Relaxed point defects in LaInO3 (Pnma)

Each is one defect in a periodic cell, named by the atoms that it adds and removes. Nearby atoms may have rearranged, and its site needn't be the most stable one. Unless it was free, the lattice is the bulk crystal's, which may come from another functional.

One interstitial Ne atom (In16La16NeO48), relaxed in r2SCAN with the lattice free:
81
Lattice="0.0645 0 -11.5493 -5.9042 -8.2697 -5.7412 0 16.5393 0" pbc="T T T"
O -5.615 -2.031 -16.707
O -5.615 6.166 -16.707
Ne -4.87 -6.202 -16.034
In -2.978 -4.171 -14.49
La -5.59 2.067 -14.502
In -2.978 8.306 -14.49
In -2.909 -0.015 -14.371
In -2.909 4.15 -14.371
O -3.403 10.337 -13.874
O -3.195 2.067 -13.76
O -4.739 -3.687 -13.26
O -4.739 7.822 -13.26
O -4.665 -0.539 -13.226
O -4.665 4.674 -13.226
O -1.77 7.858 -12.713
O -1.77 12.817 -12.713
O -1.729 -0.524 -12.635
O -1.729 4.658 -12.635
La -3.195 -2.118 -11.638
La -3.195 6.253 -11.638
In 0.041 8.292 -11.562
In 0.041 12.382 -11.562
In -5.858 -0.007 -11.51
La -2.552 2.067 -11.465
In -5.858 4.142 -11.51
La -2.634 10.337 -11.536
O -5.591 -2.033 -10.798
O -5.591 6.168 -10.798
O -4.053 -4.611 -10.415
O -4.081 0.546 -10.376
O -4.081 3.589 -10.376
O -4.053 8.746 -10.415
O -1.061 0.476 -9.814
O -1.061 3.659 -9.814
O -1.147 8.777 -9.821
O -1.147 11.897 -9.821
O -2.622 -2.059 -9.322
O -2.622 6.194 -9.322
La -5.568 -6.202 -8.798
In -2.922 -0.036 -8.676
La -5.518 2.067 -8.738
In -2.922 4.17 -8.676
In -2.917 -4.125 -8.648
La -0.239 6.192 -8.616
In -2.917 8.26 -8.648
La -0.239 14.482 -8.616
La -0.21 2.067 -8.237
O -2.909 2.067 -7.996
O -3.171 10.337 -7.979
O -4.744 -3.603 -7.597
O -4.744 7.738 -7.597
O -4.707 -0.414 -7.508
O -4.707 4.548 -7.508
O -1.671 7.698 -6.975
O -1.671 12.976 -6.975
O -1.694 -0.401 -6.932
O -1.694 4.536 -6.932
O -0.242 10.337 -6.432
O -0.244 2.067 -5.986
In -5.865 -4.118 -5.798
La -3.234 -2.063 -5.841
La -3.234 6.198 -5.841
In -5.865 8.253 -5.798
In 0.018 4.221 -5.67
La -2.543 10.337 -5.701
In 0.018 16.453 -5.67
La -2.696 2.067 -5.553
O -3.842 -4.254 -4.948
O -3.842 8.389 -4.948
O -4.165 0.499 -4.568
O -4.165 3.636 -4.568
O -1.201 0.43 -3.958
O -1.201 3.705 -3.958
O -1.135 8.789 -4.004
O -1.135 11.886 -4.004
O -2.725 -2.069 -3.479
O -2.725 6.204 -3.479
La -0.35 6.265 -2.762
La -0.35 14.409 -2.762
O -0.296 2.067 -0.78
O -0.266 10.337 -0.683
